Relaxed structures from a DFT study of CH3 on S's site in free-standing monolayer 2H-MoS2

They can include metastable forms and reference structures, such as a clean host or a free molecule. Learned potentials proposed many of the starting structures, and made any amorphous part.

A slab (CH3Mo36S71, charge +2, net moment 1 μB), relaxed in r2SCAN+rVV10:
111
Lattice="19.0338 0 0 -9.5169 16.4837 0 0 0 19" pbc="T T F"
S 3.138 1.848 7.733
S 6.33 1.836 7.693
S 9.516 1.834 7.682
S 12.701 1.836 7.693
S 15.894 1.848 7.732
S -1.586 4.539 7.733
S 1.584 4.539 7.733
S 4.751 4.573 7.7
S 7.927 4.578 7.684
S 11.105 4.578 7.684
S 14.281 4.573 7.699
S -3.172 7.31 7.693
S -0.001 7.302 7.698
S 3.17 7.309 7.693
S 6.343 7.321 7.684
S 9.516 7.324 7.681
S 12.688 7.321 7.684
S -4.763 10.069 7.682
S -1.589 10.063 7.682
S 1.587 10.063 7.682
S 4.761 10.069 7.682
S 7.932 10.073 7.684
S 11.099 10.073 7.684
S -6.358 12.827 7.693
S -3.182 12.822 7.682
S -0.001 12.819 7.678
S 3.18 12.822 7.682
S 6.356 12.827 7.693
S 9.516 12.827 7.699
S -7.964 15.586 7.733
S -4.779 15.577 7.698
S -1.594 15.572 7.682
S 1.592 15.572 7.682
S 4.777 15.577 7.697
S 7.962 15.586 7.732
S -0.001 1.83 7.764
Mo 6.339 0.002 9.243
Mo 9.516 0.001 9.233
Mo 12.692 0.001 9.243
Mo 7.929 2.748 9.239
Mo 11.102 2.748 9.239
Mo 6.345 5.493 9.244
Mo 9.516 5.494 9.236
Mo 12.687 5.493 9.244
Mo -1.588 8.235 9.243
Mo 1.586 8.235 9.243
Mo 4.76 8.238 9.239
Mo 7.931 8.239 9.236
Mo 11.101 8.239 9.236
Mo 14.272 8.238 9.239
Mo -3.176 10.986 9.233
Mo -0.001 10.985 9.231
Mo 3.174 10.986 9.233
Mo 6.346 10.986 9.239
Mo 9.516 10.986 9.244
Mo 12.686 10.986 9.239
Mo -4.764 13.736 9.243
Mo -1.589 13.736 9.231
Mo 1.587 13.736 9.231
Mo 4.762 13.736 9.243
Mo -0.001 0.017 9.318
Mo 3.164 0.003 9.271
Mo 15.868 0.002 9.271
Mo -1.571 2.736 9.318
Mo 1.569 2.736 9.319
Mo 4.758 2.751 9.264
Mo 14.274 2.751 9.264
Mo -0.001 5.484 9.271
Mo 3.177 5.49 9.264
Mo 15.855 5.49 9.264
Mo 7.935 13.731 9.264
Mo 11.097 13.731 9.264
C -0.002 1.829 10.804
S 3.204 1.821 10.835
S 6.356 1.829 10.802
S 9.516 1.83 10.79
S 12.676 1.829 10.802
S 15.828 1.821 10.835
S -1.596 4.609 10.835
S 1.594 4.609 10.835
S 4.771 4.585 10.814
S 7.934 4.578 10.794
S 11.098 4.578 10.794
S 14.261 4.585 10.814
S -3.179 7.335 10.802
S -0.001 7.334 10.806
S 3.177 7.335 10.802
S 6.347 7.327 10.794
S 9.516 7.324 10.79
S 12.685 7.327 10.794
S -4.76 10.071 10.79
S -1.588 10.074 10.787
S 1.586 10.074 10.787
S 4.758 10.071 10.79
S 7.929 10.067 10.794
S 11.103 10.067 10.794
S -6.339 12.809 10.802
S -3.172 12.817 10.787
S -0.001 12.819 10.782
S 3.17 12.817 10.787
S 6.337 12.809 10.802
S 9.516 12.803 10.814
S -7.908 15.542 10.835
S 7.906 15.542 10.835
S -4.751 15.561 10.806
S -1.585 15.565 10.787
S 1.583 15.565 10.787
S 4.749 15.561 10.805
H -0.002 0.851 11.322
H -0.848 2.32 11.322
H 0.848 2.319 11.317

A slab (CH3Mo36S71, charge +1), relaxed in r2SCAN+rVV10:
111
Lattice="19.0338 0 0 -9.5169 16.4837 0 0 0 19" pbc="T T F"
S 3.143 1.849 7.728
S 6.335 1.837 7.69
S 9.518 1.835 7.679
S 12.701 1.837 7.69
S 15.893 1.849 7.73
S -1.585 4.544 7.729
S 1.587 4.542 7.729
S 4.755 4.576 7.697
S 7.93 4.58 7.682
S 11.106 4.58 7.682
S 14.281 4.576 7.697
S -3.171 7.314 7.69
S 0.001 7.307 7.695
S 3.173 7.313 7.69
S 6.346 7.323 7.682
S 9.518 7.325 7.678
S 12.69 7.323 7.681
S -4.76 10.071 7.679
S -1.586 10.066 7.679
S 1.589 10.066 7.679
S 4.763 10.071 7.679
S 7.934 10.073 7.682
S 11.102 10.074 7.682
S -6.354 12.827 7.69
S -3.177 12.822 7.679
S 0.002 12.82 7.675
S 3.18 12.822 7.679
S 6.356 12.826 7.69
S 9.518 12.825 7.697
S -7.96 15.585 7.729
S -4.773 15.577 7.695
S -1.59 15.572 7.679
S 1.593 15.572 7.679
S 4.776 15.577 7.695
S 7.963 15.585 7.73
S 0 1.831 7.758
Mo 6.344 0.002 9.242
Mo 9.518 0.001 9.233
Mo 12.693 0.002 9.242
Mo 7.932 2.749 9.238
Mo 11.103 2.749 9.238
Mo 6.348 5.495 9.244
Mo 9.518 5.495 9.236
Mo 12.688 5.495 9.243
Mo -1.586 8.238 9.242
Mo 1.589 8.238 9.242
Mo 4.762 8.24 9.238
Mo 7.933 8.24 9.237
Mo 11.103 8.241 9.236
Mo 14.274 8.241 9.238
Mo -6.345 10.987 9.238
Mo -3.173 10.988 9.233
Mo 0.001 10.987 9.231
Mo 3.175 10.987 9.233
Mo 6.348 10.987 9.239
Mo 9.518 10.986 9.244
Mo -4.76 13.737 9.242
Mo -1.586 13.737 9.231
Mo 1.589 13.737 9.231
Mo 4.763 13.737 9.242
Mo 0.003 0.018 9.314
Mo 3.167 0.003 9.268
Mo 15.869 0.003 9.269
Mo -1.569 2.739 9.314
Mo 1.57 2.736 9.312
Mo 4.761 2.752 9.262
Mo 14.274 2.753 9.262
Mo 0.001 5.487 9.268
Mo 3.179 5.492 9.262
Mo 15.856 5.493 9.262
Mo 7.936 13.731 9.262
Mo 11.1 13.731 9.262
C 0.004 1.832 10.798
S 3.205 1.823 10.832
S 6.358 1.83 10.802
S 9.518 1.83 10.792
S 12.677 1.83 10.802
S 15.829 1.823 10.832
S -1.594 4.613 10.833
S 1.596 4.609 10.832
S 4.774 4.586 10.814
S 7.937 4.58 10.796
S 11.099 4.58 10.796
S 14.261 4.587 10.814
S -3.177 7.338 10.802
S 0.001 7.337 10.805
S 3.179 7.337 10.802
S 6.349 7.329 10.796
S 9.518 7.325 10.793
S 12.686 7.329 10.796
S -4.757 10.073 10.792
S -1.585 10.076 10.79
S 1.588 10.076 10.79
S 4.759 10.073 10.792
S 7.931 10.067 10.796
S 11.106 10.068 10.796
S -6.336 12.809 10.802
S -3.168 12.818 10.79
S 0.001 12.82 10.786
S 3.171 12.818 10.79
S 6.339 12.809 10.803
S 9.518 12.803 10.814
S -7.904 15.543 10.833
S 7.909 15.543 10.833
S -4.747 15.562 10.805
S -1.582 15.566 10.79
S 1.584 15.566 10.79
S 4.75 15.562 10.806
H -0.007 0.849 11.307
H -0.855 2.321 11.299
H 0.843 2.321 11.325

A slab (CH3Mo36S71, charge +1), relaxed in r2SCAN+rVV10:
111
Lattice="19.0338 0 0 -9.5169 16.4837 0 0 0 19" pbc="T T F"
S 3.142 1.848 7.729
S 6.334 1.836 7.69
S 9.517 1.834 7.678
S 12.7 1.836 7.689
S 15.892 1.848 7.728
S -1.586 4.543 7.728
S 1.587 4.541 7.729
S 4.754 4.575 7.697
S 7.929 4.579 7.681
S 11.105 4.579 7.681
S 14.28 4.575 7.696
S -3.172 7.313 7.689
S 0 7.306 7.694
S 3.172 7.312 7.689
S 6.345 7.322 7.681
S 9.517 7.325 7.678
S 12.689 7.323 7.681
S -4.761 10.07 7.678
S -1.587 10.065 7.678
S 1.588 10.065 7.678
S 4.762 10.07 7.678
S 7.933 10.073 7.681
S 11.101 10.073 7.681
S -6.354 12.826 7.689
S -3.179 12.822 7.678
S 0 12.82 7.673
S 3.179 12.822 7.677
S 6.355 12.825 7.688
S 9.517 12.824 7.696
S -7.96 15.584 7.728
S -4.774 15.576 7.694
S -1.591 15.571 7.678
S 1.592 15.571 7.677
S 4.775 15.576 7.694
S 7.962 15.584 7.728
S 0 1.83 7.758
Mo 6.342 0.001 9.242
Mo 9.517 0.001 9.232
Mo 12.692 0.001 9.241
Mo 7.931 2.748 9.238
Mo 11.102 2.748 9.237
Mo 6.347 5.495 9.243
Mo 9.517 5.495 9.236
Mo 12.687 5.495 9.243
Mo -1.587 8.237 9.241
Mo 1.587 8.237 9.241
Mo 4.761 8.24 9.238
Mo 7.932 8.24 9.236
Mo 11.102 8.24 9.236
Mo 14.273 8.24 9.237
Mo -3.174 10.987 9.232
Mo 0 10.986 9.23
Mo 3.174 10.987 9.232
Mo 6.346 10.986 9.237
Mo 9.517 10.985 9.243
Mo 12.688 10.986 9.237
Mo -4.761 13.736 9.241
Mo -1.587 13.736 9.23
Mo 1.588 13.736 9.23
Mo 4.762 13.736 9.24
Mo 0.002 0.016 9.312
Mo 3.166 0.002 9.268
Mo 15.868 0.002 9.267
Mo -1.57 2.739 9.312
Mo 1.569 2.736 9.313
Mo 4.76 2.752 9.262
Mo 14.273 2.752 9.261
Mo 0 5.486 9.268
Mo 3.178 5.492 9.262
Mo 15.856 5.492 9.261
Mo 7.935 13.73 9.261
Mo 11.099 13.731 9.261
C 0.002 1.831 10.798
S 3.205 1.822 10.832
S 6.358 1.829 10.802
S 9.517 1.83 10.791
S 12.676 1.829 10.801
S 15.828 1.822 10.831
S -1.595 4.612 10.832
S 1.595 4.609 10.832
S 4.773 4.586 10.814
S 7.936 4.579 10.795
S 11.098 4.579 10.795
S 14.261 4.586 10.813
S -3.178 7.337 10.801
S 0 7.337 10.805
S 3.178 7.337 10.802
S 6.348 7.329 10.795
S 9.517 7.325 10.793
S 12.686 7.329 10.795
S -4.758 10.072 10.791
S -1.586 10.076 10.789
S 1.587 10.076 10.789
S 4.758 10.072 10.791
S 7.93 10.067 10.795
S 11.105 10.067 10.795
S -6.337 12.808 10.801
S -3.169 12.818 10.789
S 0.001 12.819 10.785
S 3.17 12.818 10.789
S 6.337 12.808 10.801
S 9.517 12.802 10.813
S -7.906 15.542 10.832
S 7.907 15.541 10.831
S -4.748 15.561 10.805
S -1.582 15.565 10.789
S 1.584 15.565 10.789
S 4.749 15.561 10.804
H -0.012 0.846 11.3
H -0.858 2.317 11.298
H 0.843 2.315 11.327

A slab (CH3Mo36S71, net moment 1 μB), relaxed in r2SCAN+rVV10:
111
Lattice="19.0338 0 0 -9.5169 16.4837 0 0 0 19" pbc="T T F"
S 9.514 1.828 7.443
S 12.68 1.826 7.434
S 15.833 1.815 7.405
S -1.587 4.622 7.409
S 11.095 4.58 7.438
S 14.266 4.583 7.429
S -3.176 7.346 7.435
S 9.512 7.33 7.45
S 12.683 7.335 7.44
S -4.763 10.086 7.45
S 1.59 15.563 7.447
S 0.005 1.826 7.532
S 3.153 1.83 7.505
S 6.342 1.827 7.456
S 1.585 4.53 7.508
S 4.749 4.575 7.469
S 7.924 4.579 7.45
S 0.01 7.318 7.462
S 3.169 7.308 7.473
S 6.34 7.324 7.46
S -1.582 10.075 7.451
S 1.591 10.067 7.46
S 4.761 10.069 7.464
S 7.932 10.077 7.464
S 11.099 10.083 7.459
S -6.354 12.835 7.473
S -3.174 12.824 7.456
S 0.004 12.818 7.453
S 3.18 12.817 7.458
S 6.358 12.826 7.471
S 9.522 12.831 7.481
S -7.958 15.591 7.518
S -4.766 15.569 7.471
S -1.587 15.565 7.451
S 4.774 15.564 7.458
S 7.979 15.584 7.509
Mo 17.387 2.786 8.911
Mo 9.521 -0.002 9.002
Mo 12.691 0.002 9
Mo 15.871 0.005 9.017
Mo 4.773 2.746 9.026
Mo 7.936 2.745 9.004
Mo 11.102 2.747 8.994
Mo 14.267 2.745 8.982
Mo -3.182 5.51 8.98
Mo -0.003 5.488 9.023
Mo 3.17 5.481 9.038
Mo 6.345 5.492 9.016
Mo 9.515 5.494 9.001
Mo 12.684 5.497 8.989
Mo -4.762 8.248 8.997
Mo -1.587 8.243 9.004
Mo 1.586 8.239 9.02
Mo 4.757 8.236 9.02
Mo 7.93 8.241 9.013
Mo 11.101 8.243 9.005
Mo -6.345 10.992 9.016
Mo -3.171 10.99 9.008
Mo 0.003 10.988 9.01
Mo 3.174 10.987 9.016
Mo 6.346 10.987 9.021
Mo 9.518 10.989 9.025
Mo -7.93 13.736 9.049
Mo -4.754 13.736 9.023
Mo -1.582 13.735 9.008
Mo 1.59 13.735 9.008
Mo 4.762 13.737 9.017
Mo 7.938 13.732 9.042
Mo -6.333 16.48 9.05
Mo -3.166 16.48 9.015
Mo 0.018 0.028 9.109
Mo 1.582 2.702 9.101
S 15.881 1.856 10.538
S -1.61 4.575 10.535
S 11.106 4.579 10.55
S 14.271 4.581 10.535
S 3.235 1.825 10.601
S 6.367 1.828 10.571
S 9.525 1.831 10.556
S 12.691 1.837 10.55
S 1.576 4.577 10.6
S 4.77 4.578 10.583
S 7.939 4.576 10.562
S -3.18 7.327 10.551
S -0.008 7.327 10.57
S 3.17 7.324 10.581
S 6.348 7.323 10.572
S 9.52 7.321 10.562
S 12.69 7.322 10.552
S -4.755 10.07 10.563
S -1.586 10.071 10.563
S 1.585 10.074 10.572
S 4.757 10.07 10.574
S 7.93 10.066 10.575
S 11.107 10.065 10.571
S -6.331 12.81 10.583
S -3.162 12.816 10.569
S 0.004 12.82 10.564
S 3.172 12.822 10.57
S 6.336 12.813 10.581
S 9.518 12.807 10.597
S 7.9 15.548 10.604
S -7.903 15.552 10.617
S -4.735 15.559 10.587
S -1.574 15.566 10.564
S 1.591 15.571 10.559
S 4.756 15.576 10.565
C 0.325 1.804 10.796
H -0.457 1.004 10.857
H -0.275 2.634 11.165
H 1.011 1.518 11.595

A slab (CH3Mo36S71, net moment 1 μB), relaxed in r2SCAN+rVV10:
111
Lattice="19.0338 0 0 -9.5169 16.4837 0 0 0 19" pbc="T T F"
S 9.509 1.831 7.441
S 12.674 1.83 7.433
S 15.827 1.818 7.404
S -1.592 4.625 7.408
S 7.919 4.582 7.449
S 11.09 4.583 7.436
S 14.261 4.586 7.428
S -3.181 7.349 7.434
S 9.506 7.334 7.449
S 12.678 7.338 7.439
S -4.768 10.089 7.449
S 1.585 15.566 7.445
S 0 1.829 7.531
S 3.148 1.833 7.504
S 6.337 1.83 7.455
S 1.58 4.533 7.507
S 4.744 4.578 7.468
S 0.004 7.321 7.461
S 3.164 7.311 7.472
S 6.335 7.328 7.459
S -1.588 10.079 7.45
S 1.586 10.07 7.459
S 4.755 10.072 7.463
S 7.927 10.081 7.462
S 11.094 10.086 7.458
S -6.359 12.838 7.472
S -3.18 12.827 7.455
S -0.001 12.821 7.451
S 3.175 12.82 7.457
S 6.353 12.829 7.47
S 9.517 12.834 7.48
S -7.964 15.594 7.517
S -4.772 15.572 7.47
S -1.592 15.568 7.45
S 4.768 15.567 7.457
S 7.974 15.587 7.508
Mo 17.381 2.789 8.91
Mo 3.179 0 9.049
Mo 6.346 0 9.014
Mo 9.516 0.002 9.001
Mo 12.686 0.005 8.999
Mo 15.866 0.008 9.016
Mo 4.768 2.749 9.024
Mo 7.93 2.748 9.003
Mo 11.097 2.75 8.993
Mo 14.261 2.748 8.981
Mo -0.008 5.491 9.023
Mo 3.165 5.484 9.037
Mo 6.339 5.495 9.014
Mo 9.51 5.498 8.999
Mo 12.678 5.501 8.987
Mo 15.846 5.514 8.979
Mo -1.593 8.246 9.003
Mo 1.581 8.242 9.019
Mo 4.752 8.239 9.019
Mo 7.925 8.244 9.012
Mo 11.096 8.246 9.003
Mo 14.267 8.252 8.996
Mo -3.176 10.993 9.006
Mo -0.003 10.991 9.009
Mo 3.169 10.99 9.015
Mo 6.34 10.99 9.02
Mo 9.513 10.992 9.024
Mo 12.683 10.995 9.014
Mo -4.759 13.739 9.022
Mo -1.587 13.738 9.007
Mo 1.585 13.739 9.006
Mo 4.756 13.74 9.016
Mo 7.933 13.736 9.041
Mo 11.098 13.74 9.048
Mo 0.013 0.031 9.108
Mo 1.577 2.705 9.101
S 12.686 1.84 10.549
S 15.875 1.859 10.537
S -1.615 4.579 10.534
S 11.101 4.582 10.549
S 14.266 4.584 10.533
S -3.185 7.33 10.55
S 3.23 1.829 10.6
S 6.362 1.831 10.57
S 9.52 1.834 10.555
S 1.571 4.58 10.6
S 4.765 4.581 10.582
S 7.933 4.579 10.561
S -0.013 7.33 10.569
S 3.165 7.328 10.58
S 6.343 7.326 10.571
S 9.515 7.325 10.56
S 12.684 7.326 10.551
S -4.761 10.073 10.561
S -1.591 10.074 10.561
S 1.58 10.077 10.571
S 4.752 10.073 10.573
S 7.925 10.07 10.574
S 11.102 10.069 10.569
S -6.337 12.813 10.582
S -3.167 12.819 10.567
S -0.001 12.824 10.563
S 3.166 12.825 10.568
S 6.331 12.817 10.58
S 9.513 12.81 10.596
S -7.908 15.555 10.616
S -4.74 15.562 10.586
S -1.579 15.569 10.563
S 1.586 15.574 10.557
S 4.751 15.58 10.564
S 7.895 15.552 10.603
C 0.32 1.809 10.795
H -0.459 1.005 10.855
H -0.284 2.636 11.165
H 1.004 1.525 11.596

A slab (CH3Mo36S71, charge +1), relaxed in HSE06:
111
Lattice="18.902 0 0 -9.451 16.3696 0 0 0 19" pbc="T T F"
S 3.118 1.836 7.736
S 6.29 1.824 7.696
S 9.451 1.822 7.685
S 12.613 1.824 7.696
S 15.784 1.837 7.738
S -1.574 4.511 7.736
S 1.575 4.51 7.736
S 4.721 4.544 7.703
S 7.874 4.548 7.687
S 11.029 4.548 7.687
S 14.182 4.544 7.703
S -3.149 7.263 7.696
S 0.001 7.257 7.701
S 3.15 7.263 7.696
S 6.301 7.273 7.687
S 9.451 7.275 7.683
S 12.602 7.273 7.687
S -4.728 10.002 7.684
S -1.576 9.997 7.684
S 1.577 9.997 7.684
S 4.729 10.002 7.684
S 7.879 10.004 7.687
S 11.025 10.005 7.687
S -6.31 12.738 7.696
S -3.156 12.734 7.684
S 0.001 12.732 7.68
S 3.157 12.734 7.684
S 6.311 12.738 7.696
S 9.452 12.737 7.702
S -7.907 15.479 7.736
S -4.741 15.47 7.701
S -1.58 15.465 7.684
S 1.581 15.465 7.684
S 4.743 15.469 7.702
S 7.908 15.478 7.737
S -0.001 1.819 7.766
Mo 6.299 0.002 9.24
Mo 9.451 0.002 9.231
Mo 12.604 0.002 9.24
Mo 7.876 2.73 9.236
Mo 11.026 2.73 9.236
Mo 6.303 5.457 9.241
Mo 9.451 5.457 9.233
Mo 12.6 5.458 9.241
Mo -4.727 8.184 9.236
Mo -1.575 8.182 9.24
Mo 1.577 8.182 9.24
Mo 4.728 8.184 9.236
Mo 7.877 8.184 9.233
Mo 11.025 8.184 9.233
Mo -6.302 10.911 9.236
Mo -3.151 10.912 9.23
Mo 0.001 10.912 9.229
Mo 3.153 10.912 9.231
Mo 6.303 10.911 9.235
Mo 9.452 10.911 9.241
Mo -4.728 13.642 9.24
Mo -1.576 13.642 9.229
Mo 1.577 13.642 9.229
Mo 4.729 13.642 9.24
Mo 0.002 0.017 9.313
Mo 3.145 0.003 9.267
Mo 15.758 0.003 9.268
Mo -1.56 2.721 9.314
Mo 1.559 2.718 9.312
Mo 4.727 2.734 9.26
Mo 14.175 2.734 9.26
Mo 0 5.45 9.267
Mo 3.156 5.455 9.26
Mo 15.746 5.456 9.26
Mo 7.881 13.636 9.26
Mo 11.023 13.637 9.26
C 0.003 1.82 10.782
S 3.184 1.81 10.823
S 6.314 1.818 10.792
S 9.451 1.818 10.781
S 12.588 1.818 10.792
S 15.716 1.81 10.824
S 7.881 4.548 10.784
S 11.021 4.548 10.785
S -1.584 4.584 10.824
S 1.585 4.58 10.823
S 4.74 4.555 10.803
S 14.162 4.556 10.804
S -3.156 7.288 10.792
S 0.001 7.288 10.796
S 3.157 7.287 10.792
S 6.305 7.279 10.785
S 9.451 7.275 10.782
S 12.598 7.279 10.785
S -4.724 10.004 10.781
S -1.575 10.008 10.78
S 1.576 10.007 10.78
S 4.726 10.004 10.781
S 7.875 9.998 10.785
S 11.028 9.998 10.784
S -6.292 12.721 10.792
S -3.146 12.73 10.78
S 0.001 12.732 10.775
S 3.148 12.73 10.78
S 6.294 12.72 10.792
S 9.452 12.714 10.803
S -7.849 15.435 10.824
S 7.852 15.433 10.823
S -4.714 15.454 10.796
S -1.571 15.458 10.779
S 1.572 15.458 10.78
S 4.715 15.453 10.796
H -0.011 0.837 11.292
H -0.859 2.308 11.281
H 0.839 2.306 11.32

A slab (CH3Mo36S71, net moment 1 μB), relaxed in HSE06:
111
Lattice="18.902 0 0 -9.451 16.3696 0 0 0 19" pbc="T T F"
S 9.447 1.816 7.447
S 12.59 1.813 7.438
S 15.721 1.798 7.412
S 11.018 4.548 7.441
S -1.574 4.594 7.415
S 14.168 4.551 7.434
S -3.153 7.296 7.44
S 12.595 7.285 7.444
S 0.004 1.813 7.535
S 3.129 1.818 7.509
S 6.297 1.816 7.46
S 1.574 4.5 7.514
S 4.715 4.545 7.474
S 7.868 4.548 7.454
S 0.01 7.268 7.469
S 3.147 7.259 7.478
S 6.295 7.275 7.465
S 9.445 7.28 7.454
S -4.73 10.017 7.454
S -1.572 10.006 7.457
S 1.58 9.998 7.466
S 4.727 10 7.47
S 7.876 10.008 7.469
S 11.021 10.014 7.463
S -6.311 12.747 7.478
S -3.153 12.736 7.461
S 0.003 12.73 7.458
S 3.157 12.729 7.464
S 6.313 12.737 7.477
S 9.455 12.742 7.487
S -7.906 15.485 7.524
S -4.735 15.462 7.475
S -1.577 15.458 7.456
S 1.578 15.455 7.452
S 4.74 15.455 7.466
S 7.923 15.476 7.518
Mo 17.265 2.768 8.909
Mo 9.454 -0.001 8.998
Mo 12.602 0.002 8.998
Mo 15.76 0 9.018
Mo 4.739 2.728 9.022
Mo 7.88 2.727 9
Mo 11.024 2.728 8.99
Mo 14.166 2.726 8.978
Mo 3.148 5.444 9.035
Mo -3.16 5.474 8.977
Mo 0 5.453 9.023
Mo 6.3 5.455 9.012
Mo 9.449 5.457 8.996
Mo 12.595 5.46 8.984
Mo -4.729 8.192 8.994
Mo -1.577 8.187 9.002
Mo 1.575 8.183 9.019
Mo 4.724 8.18 9.018
Mo 7.875 8.184 9.01
Mo 11.024 8.187 9
Mo -6.302 10.916 9.012
Mo -3.15 10.915 9.004
Mo 0.002 10.913 9.008
Mo 3.151 10.912 9.014
Mo 6.301 10.911 9.019
Mo 9.451 10.913 9.022
Mo -7.877 13.642 9.045
Mo -4.722 13.641 9.019
Mo -1.572 13.641 9.005
Mo 1.578 13.641 9.005
Mo 4.727 13.641 9.016
Mo 7.882 13.637 9.04
Mo -6.289 16.367 9.046
Mo -3.145 16.367 9.011
Mo 0.016 0.026 9.109
Mo 1.572 2.686 9.098
S 9.458 1.819 10.544
S 12.601 1.825 10.538
S 15.765 1.844 10.528
S -1.6 4.546 10.526
S 7.883 4.545 10.55
S 11.028 4.547 10.537
S 14.172 4.549 10.522
S -3.159 7.277 10.54
S 9.454 7.271 10.549
S 12.601 7.272 10.54
S 1.578 15.464 10.547
S 3.212 1.813 10.589
S 6.322 1.816 10.558
S 1.566 4.548 10.59
S 4.738 4.546 10.572
S -0.008 7.279 10.561
S 3.149 7.275 10.57
S 6.304 7.273 10.561
S -4.724 10.001 10.551
S -1.576 10.002 10.552
S 1.573 10.006 10.562
S 4.724 10 10.564
S 7.875 9.997 10.564
S 11.03 9.996 10.559
S -6.288 12.722 10.571
S -3.141 12.728 10.557
S 0.003 12.733 10.553
S 3.148 12.734 10.56
S 6.291 12.724 10.571
S 9.452 12.718 10.586
S -7.846 15.443 10.606
S 7.841 15.438 10.595
S -4.702 15.452 10.574
S -1.565 15.459 10.552
S 4.719 15.467 10.556
H -0.447 0.984 10.831
C 0.334 1.792 10.782
H -0.282 2.607 11.159
H 1.007 1.502 11.588

A slab (CH3Mo36S71, charge -1, net moment 2 μB), relaxed in r2SCAN+rVV10:
111
Lattice="19.0338 0 0 -9.5169 16.4837 0 0 0 19" pbc="T T F"
S 9.511 1.828 7.443
S 12.68 1.828 7.428
S 15.841 1.828 7.399
S -1.576 4.611 7.422
S 7.925 4.575 7.447
S 11.101 4.577 7.436
S 14.277 4.582 7.432
S -3.167 7.337 7.438
S 6.34 7.321 7.447
S 9.516 7.324 7.438
S 12.692 7.328 7.436
S -4.752 10.076 7.441
S -1.582 10.074 7.447
S 1.584 10.069 7.449
S 4.753 10.068 7.442
S 7.929 10.07 7.435
S 11.108 10.073 7.436
S -6.331 12.818 7.439
S -3.169 12.823 7.447
S -0.002 12.819 7.445
S 3.167 12.816 7.438
S 6.338 12.813 7.428
S 9.522 12.818 7.432
S 7.919 15.549 7.399
S -7.896 15.559 7.423
S 1.58 15.564 7.438
S 4.755 15.565 7.43
S 0.02 1.842 7.521
S 3.137 1.845 7.516
S 6.334 1.829 7.46
S 1.581 4.54 7.515
S 4.749 4.572 7.465
S 0.006 7.318 7.461
S 3.166 7.317 7.459
S -4.761 15.576 7.463
S -1.59 15.567 7.45
Mo 17.403 2.774 8.928
Mo 9.517 16.43 8.929
Mo 15.865 0 8.978
Mo 4.765 2.748 9.029
Mo 7.933 2.744 9.004
Mo 11.103 2.744 8.991
Mo 14.27 2.741 8.978
Mo -3.171 5.506 8.986
Mo 0.001 5.498 9.031
Mo 3.178 5.498 9.028
Mo 6.345 5.494 9.008
Mo 9.518 5.493 8.995
Mo 12.689 5.494 8.987
Mo -4.756 8.245 8.995
Mo -1.585 8.246 9.005
Mo 1.585 8.246 9.013
Mo 4.758 8.243 9.003
Mo 7.931 8.241 8.994
Mo 11.105 8.242 8.991
Mo -6.34 10.988 8.995
Mo -3.169 10.99 9.001
Mo 0.001 10.99 9.003
Mo 3.171 10.99 8.999
Mo 6.343 10.988 8.99
Mo 9.518 10.987 8.987
Mo -7.92 13.729 8.986
Mo -4.754 13.733 9.006
Mo -1.584 13.735 9.004
Mo 1.586 13.735 8.997
Mo 4.756 13.733 8.986
Mo 7.924 13.732 8.978
Mo -6.34 16.481 9.032
Mo -3.168 16.479 9.014
Mo 0.001 16.48 9
Mo 3.17 16.481 8.987
Mo 1.57 2.737 9.136
S 12.694 1.829 10.542
S 15.875 1.83 10.53
S -1.599 4.559 10.543
S 11.108 4.577 10.546
S 14.277 4.574 10.534
S 9.52 7.327 10.548
S 12.69 7.323 10.546
S 7.933 10.076 10.545
S 11.102 10.073 10.546
S 6.345 12.824 10.542
S 9.514 12.822 10.535
S -7.954 15.564 10.543
S 4.764 15.57 10.535
S 7.938 15.578 10.53
S 3.22 1.822 10.604
S 6.36 1.827 10.571
S 9.524 1.83 10.554
S 1.603 4.625 10.602
S 4.771 4.585 10.578
S 7.938 4.579 10.557
S -3.175 7.326 10.553
S -0.005 7.338 10.572
S 3.177 7.341 10.569
S 6.349 7.331 10.556
S -4.758 10.072 10.553
S -1.586 10.076 10.559
S 1.588 10.081 10.562
S 4.762 10.079 10.553
S -6.345 12.816 10.554
S -3.168 12.817 10.56
S 0.004 12.822 10.558
S 3.176 12.824 10.55
S -4.75 15.556 10.573
S -1.577 15.563 10.563
S 1.592 15.567 10.551
H -0.61 1.493 10.932
C 0.34 2.027 11
H 0.99 1.384 11.594
H 0.131 2.912 11.601
